Relaxed structures from a DFT study of atomic Cl adsorbed on Mo(110) precovered with 5.3 O per nm²

They can include metastable forms and reference structures, such as a clean host or a free molecule. Learned potentials proposed many of the starting structures, and made any amorphous part.

A slab (Mo64O6), relaxed in rev-vdW-DF2 with the first 32 atoms held:
70
Lattice="10.9074 0 0 -3.6358 10.2836 0 0 0 22.5" pbc="T T F"
Mo 0 0 6
Mo 2.727 0 6
Mo 5.454 0 6
Mo 8.181 0 6
Mo -0.909 2.571 6
Mo 1.818 2.571 6
Mo 4.545 2.571 6
Mo 7.272 2.571 6
Mo -1.818 5.142 6
Mo 0.909 5.142 6
Mo 3.636 5.142 6
Mo 6.363 5.142 6
Mo -2.727 7.713 6
Mo 0 7.713 6
Mo 2.727 7.713 6
Mo 5.454 7.713 6
Mo 0.909 1.285 8.226
Mo 3.636 1.285 8.226
Mo 6.363 1.285 8.226
Mo 9.089 1.285 8.226
Mo 0 3.856 8.226
Mo 2.727 3.856 8.226
Mo 5.454 3.856 8.226
Mo 8.181 3.856 8.226
Mo -0.909 6.427 8.226
Mo 1.818 6.427 8.226
Mo 4.545 6.427 8.226
Mo 7.272 6.427 8.226
Mo -1.818 8.998 8.226
Mo 0.909 8.998 8.226
Mo 3.636 8.998 8.226
Mo 6.363 8.998 8.226
Mo 4.578 2.554 10.431
Mo 9.973 2.578 10.418
Mo -2.693 7.696 10.43
Mo 2.702 7.72 10.418
Mo 5.467 0.011 10.499
Mo 8.17 0.008 10.488
Mo 1.808 2.574 10.477
Mo 7.293 2.576 10.463
Mo 0.898 5.149 10.488
Mo 3.636 5.132 10.475
Mo 6.382 5.138 10.488
Mo -1.805 5.153 10.499
Mo 0.022 7.718 10.464
Mo 5.445 7.717 10.478
Mo -0.89 10.279 10.488
Mo 7.271 10.273 10.475
Mo 0.829 1.335 12.584
Mo 2.824 3.8 12.595
Mo 4.467 6.477 12.585
Mo 6.46 8.943 12.595
Mo 3.594 1.317 12.713
Mo 9.082 1.284 12.69
Mo 6.29 1.373 12.69
Mo 0.061 3.765 12.704
Mo 5.457 3.849 12.681
Mo 8.314 3.765 12.658
Mo 1.809 6.425 12.69
Mo -0.981 6.515 12.69
Mo 7.231 6.459 12.713
Mo 1.042 8.906 12.658
Mo 3.698 8.906 12.704
Mo -1.813 8.991 12.68
O 5.005 0.302 13.828
O 2.158 0.353 13.805
O 1.404 4.761 13.819
O 8.642 5.445 13.828
O 5.794 5.494 13.806
O 5.04 9.904 13.82

A slab (Mo64O6), relaxed in rev-vdW-DF2 with the first 32 atoms held:
70
Lattice="10.9074 0 0 -3.6358 10.2836 0 0 0 22.5" pbc="T T F"
Mo 0 0 6
Mo 2.727 0 6
Mo 5.454 0 6
Mo 8.181 0 6
Mo -0.909 2.571 6
Mo 1.818 2.571 6
Mo 4.545 2.571 6
Mo 7.272 2.571 6
Mo -1.818 5.142 6
Mo 0.909 5.142 6
Mo 3.636 5.142 6
Mo 6.363 5.142 6
Mo -2.727 7.713 6
Mo 0 7.713 6
Mo 2.727 7.713 6
Mo 5.454 7.713 6
Mo 0.909 1.285 8.226
Mo 3.636 1.285 8.226
Mo 6.363 1.285 8.226
Mo 9.089 1.285 8.226
Mo 0 3.856 8.226
Mo 2.727 3.856 8.226
Mo 5.454 3.856 8.226
Mo 8.181 3.856 8.226
Mo -0.909 6.427 8.226
Mo 1.818 6.427 8.226
Mo 4.545 6.427 8.226
Mo 7.272 6.427 8.226
Mo -1.818 8.998 8.226
Mo 0.909 8.998 8.226
Mo 3.636 8.998 8.226
Mo 6.363 8.998 8.226
Mo -0.901 2.57 10.432
Mo 1.8 2.593 10.445
Mo 4.559 2.554 10.449
Mo 0.037 7.707 10.43
Mo 2.716 7.728 10.439
Mo 2.734 0 10.471
Mo 5.468 0.001 10.494
Mo 8.182 0.002 10.501
Mo 10.894 0.003 10.48
Mo 7.292 2.564 10.47
Mo -1.805 5.149 10.5
Mo 3.637 5.13 10.474
Mo 6.378 5.135 10.494
Mo 0.905 5.16 10.482
Mo -2.705 7.713 10.46
Mo 5.433 7.7 10.453
Mo 0.868 1.261 12.65
Mo 3.59 1.336 12.589
Mo 2.81 3.808 12.609
Mo 4.489 6.493 12.605
Mo -1.724 8.913 12.59
Mo 6.318 1.348 12.726
Mo 9.017 1.356 12.718
Mo 0.071 3.727 12.686
Mo 8.326 3.782 12.657
Mo 5.446 3.872 12.676
Mo 1.819 6.447 12.669
Mo 7.204 6.438 12.708
Mo -0.975 6.475 12.701
Mo 6.443 8.931 12.663
Mo 0.915 8.969 12.683
Mo 3.733 8.956 12.669
O 4.896 0.356 13.81
O 1.37 4.793 13.8
O 8.623 5.432 13.835
O 5.805 5.491 13.838
O -3.112 9.895 13.807
O 7.744 0.297 13.857

A slab (Mo64O6), relaxed in rev-vdW-DF2 with the first 32 atoms held:
70
Lattice="10.9074 0 0 -3.6358 10.2836 0 0 0 22.5" pbc="T T F"
Mo 0 0 6
Mo 2.727 0 6
Mo 5.454 0 6
Mo 8.181 0 6
Mo -0.909 2.571 6
Mo 1.818 2.571 6
Mo 4.545 2.571 6
Mo 7.272 2.571 6
Mo -1.818 5.142 6
Mo 0.909 5.142 6
Mo 3.636 5.142 6
Mo 6.363 5.142 6
Mo -2.727 7.713 6
Mo 0 7.713 6
Mo 2.727 7.713 6
Mo 5.454 7.713 6
Mo 0.909 1.285 8.226
Mo 3.636 1.285 8.226
Mo 6.363 1.285 8.226
Mo 9.089 1.285 8.226
Mo 0 3.856 8.226
Mo 2.727 3.856 8.226
Mo 5.454 3.856 8.226
Mo 8.181 3.856 8.226
Mo -0.909 6.427 8.226
Mo 1.818 6.427 8.226
Mo 4.545 6.427 8.226
Mo 7.272 6.427 8.226
Mo -1.818 8.998 8.226
Mo 0.909 8.998 8.226
Mo 3.636 8.998 8.226
Mo 6.363 8.998 8.226
Mo 4.551 2.569 10.417
Mo 9.965 2.59 10.429
Mo -2.723 7.712 10.407
Mo 2.698 7.731 10.433
Mo 0.002 0.002 10.48
Mo 8.164 0.011 10.486
Mo 1.825 2.576 10.478
Mo 7.246 2.568 10.465
Mo 6.364 5.135 10.487
Mo 9.073 5.135 10.5
Mo 0.89 5.153 10.49
Mo 3.63 5.155 10.477
Mo -0.019 7.713 10.47
Mo 5.459 7.71 10.474
Mo -0.898 10.273 10.484
Mo 1.806 10.267 10.499
Mo 0.801 1.378 12.55
Mo 6.221 1.396 12.646
Mo 2.781 3.806 12.604
Mo -1.077 6.518 12.643
Mo 4.425 6.486 12.604
Mo 6.455 8.964 12.597
Mo 9.076 1.293 12.69
Mo 3.585 1.352 12.69
Mo 0.03 3.832 12.722
Mo 8.237 3.773 12.687
Mo 5.433 3.875 12.696
Mo 1.819 6.44 12.686
Mo 7.188 6.529 12.702
Mo -1.804 8.981 12.711
Mo 0.954 8.966 12.718
Mo 3.673 8.971 12.702
O 1.44 4.811 13.817
O -1.388 4.851 13.823
O 5.868 5.52 13.827
O 5.106 9.95 13.809
O 2.331 9.999 13.825
O -0.558 10.072 13.844

A slab (Mo64O6), relaxed in rev-vdW-DF2 with the first 32 atoms held:
70
Lattice="10.9074 0 0 -3.6358 10.2836 0 0 0 22.5" pbc="T T F"
Mo 0 0 6
Mo 2.727 0 6
Mo 5.454 0 6
Mo 8.181 0 6
Mo -0.909 2.571 6
Mo 1.818 2.571 6
Mo 4.545 2.571 6
Mo 7.272 2.571 6
Mo -1.818 5.142 6
Mo 0.909 5.142 6
Mo 3.636 5.142 6
Mo 6.363 5.142 6
Mo -2.727 7.713 6
Mo 0 7.713 6
Mo 2.727 7.713 6
Mo 5.454 7.713 6
Mo 0.909 1.285 8.226
Mo 3.636 1.285 8.226
Mo 6.363 1.285 8.226
Mo 9.089 1.285 8.226
Mo 0 3.856 8.226
Mo 2.727 3.856 8.226
Mo 5.454 3.856 8.226
Mo 8.181 3.856 8.226
Mo -0.909 6.427 8.226
Mo 1.818 6.427 8.226
Mo 4.545 6.427 8.226
Mo 7.272 6.427 8.226
Mo -1.818 8.998 8.226
Mo 0.909 8.998 8.226
Mo 3.636 8.998 8.226
Mo 6.363 8.998 8.226
Mo -0.905 2.58 10.445
Mo 1.791 2.593 10.43
Mo 7.282 2.553 10.416
Mo 0.006 7.713 10.422
Mo 5.429 7.716 10.419
Mo 2.723 0.009 10.475
Mo 8.179 0.003 10.502
Mo 10.89 0.019 10.482
Mo 4.542 2.572 10.472
Mo -1.806 5.128 10.475
Mo 0.91 5.138 10.5
Mo 3.624 5.147 10.493
Mo 6.365 5.129 10.481
Mo -2.726 7.724 10.478
Mo 2.723 7.714 10.479
Mo 1.822 10.281 10.493
Mo 3.534 1.34 12.593
Mo 5.551 3.818 12.6
Mo 7.152 6.521 12.55
Mo -1.751 8.945 12.611
Mo 0.884 1.307 12.671
Mo 6.29 1.327 12.717
Mo 8.978 1.369 12.667
Mo 0.054 3.821 12.711
Mo 2.778 3.828 12.706
Mo 8.217 3.82 12.683
Mo 4.556 6.428 12.715
Mo -0.947 6.497 12.687
Mo 1.69 6.527 12.652
Mo 3.734 8.917 12.66
Mo 6.404 8.919 12.716
Mo 0.863 9.013 12.706
O 7.717 0.301 13.826
O 4.877 0.373 13.828
O 4.197 4.791 13.826
O -1.479 4.936 13.825
O 1.423 4.853 13.83
O -3.196 9.958 13.815

A slab (ClMo64O6), relaxed in rev-vdW-DF2 with the first 32 atoms held:
71
Lattice="10.9074 0 0 -3.6358 10.2836 0 0 0 22.5" pbc="T T F"
Mo 0 0 6
Mo 2.727 0 6
Mo 5.454 0 6
Mo 8.181 0 6
Mo -0.909 2.571 6
Mo 1.818 2.571 6
Mo 4.545 2.571 6
Mo 7.272 2.571 6
Mo -1.818 5.142 6
Mo 0.909 5.142 6
Mo 3.636 5.142 6
Mo 6.363 5.142 6
Mo -2.727 7.713 6
Mo 0 7.713 6
Mo 2.727 7.713 6
Mo 5.454 7.713 6
Mo 0.909 1.285 8.226
Mo 3.636 1.285 8.226
Mo 6.363 1.285 8.226
Mo 9.089 1.285 8.226
Mo 0 3.856 8.226
Mo 2.727 3.856 8.226
Mo 5.454 3.856 8.226
Mo 8.181 3.856 8.226
Mo -0.909 6.427 8.226
Mo 1.818 6.427 8.226
Mo 4.545 6.427 8.226
Mo 7.272 6.427 8.226
Mo -1.818 8.998 8.226
Mo 0.909 8.998 8.226
Mo 3.636 8.998 8.226
Mo 6.363 8.998 8.226
Mo -0.869 2.551 10.421
Mo 4.518 2.578 10.418
Mo 2.751 7.691 10.426
Mo 8.15 7.716 10.431
Mo 0.022 0.028 10.479
Mo 2.716 0.007 10.482
Mo 1.848 2.581 10.454
Mo 7.26 2.575 10.47
Mo 0.927 5.137 10.482
Mo 9.081 5.137 10.479
Mo 3.641 5.153 10.495
Mo 6.342 5.158 10.51
Mo -0.011 7.714 10.473
Mo 5.476 7.716 10.471
Mo 1.82 10.273 10.476
Mo 4.574 10.269 10.491
Mo 6.271 1.343 12.584
Mo 8.296 3.774 12.587
Mo -0.993 6.476 12.59
Mo 0.988 8.95 12.591
Mo 3.626 1.294 12.687
Mo 9.037 1.303 12.705
Mo 0.827 1.357 12.68
Mo 2.864 3.787 12.658
Mo 5.523 3.774 12.699
Mo 0.014 3.852 12.671
Mo 1.794 6.463 12.707
Mo 4.467 6.56 12.698
Mo -1.758 8.911 12.689
Mo 6.51 8.916 12.664
Mo 3.593 9.021 12.673
Mo 7.305 6.395 12.769
O 7.588 0.359 13.813
O 10.443 0.361 13.844
O 6.93 4.632 13.834
O 3.151 5.436 13.841
O 0.342 5.494 13.796
O -0.435 9.923 13.814
Cl 5.988 7.348 14.672

A slab (ClMo64O6), relaxed in rev-vdW-DF2 with the first 32 atoms held:
71
Lattice="10.9074 0 0 -3.6358 10.2836 0 0 0 22.5" pbc="T T F"
Mo 0 0 6
Mo 2.727 0 6
Mo 5.454 0 6
Mo 8.181 0 6
Mo -0.909 2.571 6
Mo 1.818 2.571 6
Mo 4.545 2.571 6
Mo 7.272 2.571 6
Mo -1.818 5.142 6
Mo 0.909 5.142 6
Mo 3.636 5.142 6
Mo 6.363 5.142 6
Mo -2.727 7.713 6
Mo 0 7.713 6
Mo 2.727 7.713 6
Mo 5.454 7.713 6
Mo 0.909 1.285 8.226
Mo 3.636 1.285 8.226
Mo 6.363 1.285 8.226
Mo 9.089 1.285 8.226
Mo 0 3.856 8.226
Mo 2.727 3.856 8.226
Mo 5.454 3.856 8.226
Mo 8.181 3.856 8.226
Mo -0.909 6.427 8.226
Mo 1.818 6.427 8.226
Mo 4.545 6.427 8.226
Mo 7.272 6.427 8.226
Mo -1.818 8.998 8.226
Mo 0.909 8.998 8.226
Mo 3.636 8.998 8.226
Mo 6.363 8.998 8.226
Mo 4.582 2.566 10.443
Mo 7.268 2.575 10.434
Mo -0.003 7.711 10.425
Mo 2.73 7.73 10.444
Mo 5.481 7.7 10.426
Mo 5.45 0.007 10.482
Mo -0.896 2.554 10.454
Mo 1.853 2.555 10.457
Mo 0.907 5.142 10.485
Mo 3.644 5.149 10.485
Mo 9.087 5.143 10.503
Mo 6.375 5.153 10.504
Mo -2.72 7.706 10.469
Mo -3.616 10.272 10.488
Mo -0.896 10.277 10.5
Mo 4.554 10.278 10.47
Mo 9.062 1.337 12.597
Mo 0.104 3.811 12.65
Mo 2.868 3.768 12.639
Mo 8.323 3.77 12.637
Mo 3.721 8.931 12.582
Mo 0.893 1.31 12.716
Mo 3.599 1.346 12.71
Mo 6.371 1.267 12.677
Mo 5.557 3.769 12.66
Mo -0.966 6.423 12.695
Mo 1.723 6.441 12.679
Mo 4.47 6.453 12.691
Mo 7.181 6.476 12.748
Mo -1.701 8.928 12.659
Mo 0.979 8.902 12.68
Mo 6.364 8.977 12.68
O 2.328 0.28 13.844
O 10.377 0.34 13.815
O 0.428 5.409 13.834
O 3.095 5.414 13.794
O 5.773 5.405 13.825
O 2.298 9.907 13.809
Cl 8.512 5.459 14.578

A slab (ClMo64O6), relaxed in rev-vdW-DF2 with the first 32 atoms held:
71
Lattice="10.9074 0 0 -3.6358 10.2836 0 0 0 22.5" pbc="T T F"
Mo 0 0 6
Mo 2.727 0 6
Mo 5.454 0 6
Mo 8.181 0 6
Mo -0.909 2.571 6
Mo 1.818 2.571 6
Mo 4.545 2.571 6
Mo 7.272 2.571 6
Mo -1.818 5.142 6
Mo 0.909 5.142 6
Mo 3.636 5.142 6
Mo 6.363 5.142 6
Mo -2.727 7.713 6
Mo 0 7.713 6
Mo 2.727 7.713 6
Mo 5.454 7.713 6
Mo 0.909 1.285 8.226
Mo 3.636 1.285 8.226
Mo 6.363 1.285 8.226
Mo 9.089 1.285 8.226
Mo 0 3.856 8.226
Mo 2.727 3.856 8.226
Mo 5.454 3.856 8.226
Mo 8.181 3.856 8.226
Mo -0.909 6.427 8.226
Mo 1.818 6.427 8.226
Mo 4.545 6.427 8.226
Mo 7.272 6.427 8.226
Mo -1.818 8.998 8.226
Mo 0.909 8.998 8.226
Mo 3.636 8.998 8.226
Mo 6.363 8.998 8.226
Mo 4.577 2.552 10.428
Mo 9.968 2.579 10.408
Mo -2.692 7.693 10.426
Mo 2.708 7.714 10.435
Mo 5.474 0.009 10.494
Mo 8.177 0.012 10.472
Mo 1.808 2.574 10.473
Mo 7.292 2.575 10.463
Mo -1.807 5.148 10.495
Mo 0.889 5.142 10.475
Mo 3.63 5.141 10.492
Mo 6.366 5.147 10.501
Mo 0.021 7.715 10.451
Mo 5.449 7.719 10.486
Mo -3.63 10.275 10.471
Mo -0.887 10.276 10.485
Mo 0.823 1.34 12.576
Mo 2.823 3.809 12.59
Mo 4.525 6.431 12.629
Mo 6.454 8.933 12.589
Mo 1.012 8.951 12.643
Mo 3.583 1.334 12.712
Mo 9.079 1.271 12.675
Mo 6.283 1.353 12.694
Mo 8.312 3.75 12.655
Mo 0.061 3.773 12.694
Mo 5.468 3.829 12.683
Mo 7.249 6.446 12.716
Mo -0.958 6.521 12.681
Mo 1.776 6.469 12.7
Mo 3.679 8.925 12.686
Mo -1.813 8.992 12.673
O 4.972 0.312 13.838
O 2.143 0.358 13.799
O 1.423 4.708 13.814
O 5.871 5.438 13.824
O 8.692 5.436 13.816
O 5.088 9.911 13.812
Cl 3.3 7.229 14.673
